Relaxed structures: CoAl(110) on TaN-ended TaN(0001) (ε-TaN structure)

The metal film is strained to fit the substrate, and the learned potential PET-MAD placed it. DFT then relaxed the substrate's upper half and the film's two nearest planes, with the rest of the film rigid.

The substrate's slab alone (45 N and 45 Ta atoms), relaxed in r2SCAN+rVV10:
90
Lattice="5.189 0 0 2.5945 22.469 0 0 0 26.1199" pbc="T T F"
Ta 2.595 1.499 5.5
Ta 5.187 2.997 5.5
Ta 5.189 5.993 5.5
Ta 2.592 7.49 5.5
Ta 2.595 10.487 5.5
Ta 5.187 11.984 5.5
Ta 5.189 14.981 5.5
Ta 2.592 16.478 5.5
Ta 2.595 19.475 5.5
Ta 5.187 20.972 5.5
Ta 0 0.001 6.877
N 2.028 0.001 6.921
N 4.175 1.757 6.923
N 1.579 2.737 6.92
Ta 2.594 4.495 6.877
N 4.623 4.495 6.921
N 1.58 6.251 6.923
N 4.174 7.231 6.92
N 2.028 8.988 6.921
Ta 5.189 8.988 6.877
N 4.175 10.745 6.923
N 1.579 11.725 6.92
Ta 2.594 13.482 6.877
N 4.623 13.482 6.921
N 6.769 15.239 6.923
N 4.174 16.219 6.92
Ta 5.189 17.976 6.877
N 7.217 17.976 6.921
N 4.175 19.732 6.923
N 6.768 20.713 6.92
Ta 2.595 1.498 8.369
Ta 5.189 2.996 8.369
Ta 5.189 5.992 8.369
Ta 2.595 7.49 8.369
Ta 2.595 10.486 8.369
Ta 5.189 11.983 8.369
Ta 5.189 14.979 8.369
Ta 2.595 16.477 8.369
Ta 2.595 19.473 8.369
Ta 5.189 20.971 8.369
Ta 5.188 -0.001 9.75
Ta 2.594 4.493 9.75
Ta 5.188 8.987 9.75
Ta 2.594 13.481 9.75
Ta 5.188 17.974 9.75
N 2.028 -0.001 9.812
N 4.174 1.756 9.812
N 1.579 2.737 9.812
N 4.622 4.493 9.812
N 1.579 6.25 9.812
N 4.174 7.231 9.812
N 2.028 8.987 9.812
N 4.174 10.743 9.812
N 1.579 11.724 9.812
N 4.622 13.481 9.812
N 6.768 15.237 9.812
N 4.174 16.218 9.812
N 7.217 17.974 9.812
N 4.174 19.731 9.812
N 6.768 20.712 9.812
Ta 2.594 1.498 11.383
Ta 5.187 2.995 11.383
Ta 5.188 5.992 11.383
Ta 2.592 7.489 11.383
Ta 2.594 10.485 11.383
Ta 5.187 11.983 11.383
Ta 5.188 14.979 11.383
Ta 2.592 16.477 11.383
Ta 2.594 19.473 11.383
Ta 5.187 20.971 11.383
N 1.927 0 12.566
Ta 5.187 -0.002 12.567
N 4.224 1.669 12.567
N 1.627 2.821 12.566
Ta 2.592 4.492 12.567
N 4.521 4.494 12.566
N 1.629 6.163 12.567
N 4.222 7.315 12.566
N 1.927 8.987 12.566
Ta 5.187 8.986 12.567
N 4.224 10.657 12.567
N 1.628 11.809 12.566
Ta 2.592 13.48 12.567
N 4.521 13.481 12.566
N 6.818 15.151 12.567
N 4.222 16.303 12.566
Ta 5.187 17.974 12.567
N 7.116 17.975 12.566
N 4.224 19.645 12.567
N 6.816 20.797 12.566

The strained film alone (40 Al and 40 Co atoms), relaxed in r2SCAN+rVV10:
80
Lattice="5.189 0 0 2.5945 22.469 0 0 0 26.1199" pbc="T T F"
Al 1.035 1.882 14.85
Al 4.408 4.128 14.85
Al 2.592 6.375 14.85
Al 5.964 8.622 14.85
Al 4.148 10.869 14.85
Al 2.332 13.116 14.85
Al 5.705 15.363 14.85
Al 3.889 17.61 14.85
Al 7.262 19.857 14.85
Al 5.445 22.104 14.85
Co 3.631 1.881 15.002
Co 1.815 4.127 15.002
Co 5.188 6.374 15.002
Co 3.372 8.621 15.002
Co 1.556 10.868 15.002
Co 4.929 13.115 15.002
Co 3.113 15.362 15.002
Co 6.485 17.609 15.002
Co 4.669 19.856 15.002
Co 2.853 22.103 15.002
Co 1.942 0.755 16.916
Al 4.535 0.755 16.884
Al 2.719 3.002 16.884
Co 5.315 3.002 16.916
Al 0.903 5.249 16.884
Co 3.499 5.248 16.916
Co 1.682 7.495 16.916
Al 4.275 7.496 16.884
Al 2.459 9.743 16.884
Co 5.055 9.742 16.916
Co 3.239 11.989 16.916
Al 5.832 11.99 16.884
Al 4.016 14.236 16.884
Co 6.612 14.236 16.916
Al 2.2 16.483 16.884
Co 4.796 16.483 16.916
Co 2.98 18.73 16.916
Al 5.573 18.73 16.884
Al 3.756 20.977 16.884
Co 6.352 20.977 16.916
Al 1.034 1.878 18.861
Co 3.628 1.878 18.861
Co 1.812 4.125 18.861
Al 4.406 4.125 18.861
Al 2.59 6.372 18.861
Co 5.185 6.372 18.861
Co 3.369 8.619 18.861
Al 5.963 8.619 18.861
Co 1.553 10.866 18.861
Al 4.147 10.866 18.861
Al 2.331 13.113 18.861
Co 4.925 13.113 18.861
Co 3.109 15.36 18.861
Al 5.704 15.36 18.861
Al 3.888 17.606 18.861
Co 6.482 17.606 18.861
Co 4.666 19.853 18.861
Al 7.26 19.853 18.861
Co 2.85 22.1 18.861
Al 5.444 22.1 18.861
Co 1.942 0.755 20.854
Al 4.536 0.755 20.854
Al 2.72 3.002 20.854
Co 5.314 3.002 20.854
Al 0.904 5.248 20.854
Co 3.498 5.248 20.854
Co 1.682 7.495 20.854
Al 4.277 7.495 20.854
Al 2.461 9.742 20.854
Co 5.055 9.742 20.854
Co 3.239 11.989 20.854
Al 5.834 11.989 20.854
Al 4.017 14.236 20.854
Co 6.612 14.236 20.854
Al 2.201 16.483 20.854
Co 4.796 16.483 20.854
Co 2.979 18.73 20.854
Al 5.574 18.73 20.854
Al 3.758 20.977 20.854
Co 6.352 20.977 20.854
